Relaxed structures: Pm-3m PrMg(110) on P-6m2 WC(10-10)

3 cells of PrMg(110) on 8 of WC(10-10), with [1-10] along [0001]; the film is strained by +2.5% and −0.9% in the plane and +0.2% along its normal. The learned potential PET-MAD placed the film on the substrate, for up to three pairs of terminations. DFT then relaxed up to 6 Å on each side of the interface, with the rest of the substrate held and the rest of the film rigid, and the same atoms of each slab alone.

The interface (40 C, 15 Mg, 15 Pr and 40 W atoms), relaxed in r2SCAN+rVV10:
110
Lattice="5.6658 0 0 0 11.6196 0 0 0 38.4" pbc="T T F"
W 2.83 0 7.161
W 5.663 0 7.161
W 2.83 2.905 7.161
W 5.663 2.905 7.161
W 2.83 5.809 7.161
W 5.663 5.809 7.161
W 2.83 8.714 7.161
W 5.663 8.714 7.161
C 1.413 1.452 7.887
C 4.246 1.452 7.887
C 1.413 4.357 7.887
C 4.246 4.357 7.887
C 1.413 7.262 7.887
C 4.246 7.262 7.887
C 1.413 10.167 7.887
C 4.246 10.167 7.887
W 2.831 1.453 9.592
W 5.664 1.453 9.592
W 2.831 4.357 9.592
W 5.664 4.357 9.592
W 2.831 7.262 9.592
W 5.664 7.262 9.592
W 2.831 10.167 9.592
W 5.664 10.167 9.592
C 1.411 0 10.448
C 4.244 0 10.448
C 1.411 2.905 10.448
C 4.244 2.905 10.448
C 1.411 5.81 10.448
C 4.244 5.81 10.448
C 1.411 8.715 10.448
C 4.244 8.715 10.448
W 0 0 12.122
W 2.833 0 12.122
W 0 2.905 12.122
W 2.833 2.905 12.122
W 0 5.81 12.122
W 2.833 5.81 12.122
W 0 8.715 12.122
W 2.833 8.715 12.122
C 1.416 1.453 12.96
C 4.249 1.453 12.96
C 1.416 4.357 12.96
C 4.249 4.357 12.96
C 1.416 7.262 12.96
C 4.249 7.262 12.96
C 1.416 10.167 12.96
C 4.249 10.167 12.96
W 2.833 1.446 14.644
W 0 1.452 14.634
W 0 4.357 14.631
W 2.833 4.357 14.638
W 0 7.263 14.634
W 2.833 7.269 14.644
W 0 10.167 14.637
W 2.833 10.167 14.65
C 1.417 2.902 15.471
C 4.248 2.902 15.471
C 1.417 5.813 15.471
C 4.248 5.813 15.471
C 1.429 8.718 15.484
C 4.236 8.718 15.485
C 1.429 11.616 15.484
C 4.236 11.616 15.484
W 0 2.884 17.138
W 2.833 2.93 17.145
W 0 5.83 17.138
W 2.833 5.784 17.144
W 0 8.727 17.108
W 0 11.607 17.107
W 2.832 0.007 17.22
W 2.832 8.706 17.22
C 1.407 1.459 17.945
C 4.254 1.46 17.946
C 1.403 4.357 17.87
C 4.26 4.357 17.868
C 1.408 7.255 17.944
C 4.254 7.253 17.946
C 1.378 10.167 18.007
C 4.285 10.167 18.011
Mg 2.822 1.965 19.794
Mg 2.823 6.742 19.794
Mg 2.827 10.164 19.837
Pr 5.657 0.439 19.995
Pr 5.651 4.353 20.023
Pr 5.657 8.264 19.997
Pr 2.791 4.352 22.706
Pr 2.788 0.477 22.829
Mg 5.623 2.388 22.814
Mg 5.623 6.315 22.814
Pr 2.788 8.226 22.829
Mg 5.621 10.162 22.878
Pr 5.616 0.478 25.579
Mg 2.783 2.415 25.579
Pr 5.616 4.351 25.579
Mg 2.783 6.288 25.579
Pr 5.616 8.225 25.579
Mg 2.783 10.161 25.579
Pr 2.786 0.478 28.389
Mg 5.619 2.413 28.408
Pr 2.786 4.352 28.389
Mg 5.619 6.287 28.408
Pr 2.786 8.225 28.389
Mg 5.619 10.16 28.408
Pr 5.619 0.475 31.13
Mg 2.785 2.412 31.14
Pr 5.619 4.348 31.13
Mg 2.785 6.285 31.14
Pr 5.619 8.221 31.13
Mg 2.785 10.158 31.14

The strained slab of Pm-3m PrMg(110) alone (15 Mg and 15 Pr atoms), relaxed in r2SCAN+rVV10:
30
Lattice="5.6658 0 0 0 11.6196 0 0 0 25.6" pbc="T T F"
Mg 2.758 2.409 7.205
Mg 2.758 6.283 7.205
Mg 2.758 10.156 7.205
Pr 5.591 0.472 7.452
Pr 5.591 4.346 7.452
Pr 5.591 8.219 7.452
Pr 2.756 0.473 9.992
Pr 2.756 4.346 9.992
Pr 2.756 8.219 9.992
Mg 5.589 2.41 10.102
Mg 5.589 6.283 10.102
Mg 5.589 10.156 10.102
Pr 5.589 0.473 12.8
Mg 2.756 2.41 12.8
Pr 5.589 4.346 12.8
Mg 2.756 6.283 12.8
Pr 5.589 8.22 12.8
Mg 2.756 10.156 12.8
Pr 2.759 0.473 15.61
Mg 5.593 2.408 15.628
Pr 2.759 4.347 15.61
Mg 5.593 6.282 15.628
Pr 2.759 8.22 15.61
Mg 5.593 10.155 15.628
Pr 5.592 0.47 18.351
Mg 2.758 2.407 18.36
Pr 5.592 4.343 18.351
Mg 2.758 6.28 18.36
Pr 5.592 8.216 18.351
Mg 2.758 10.153 18.36
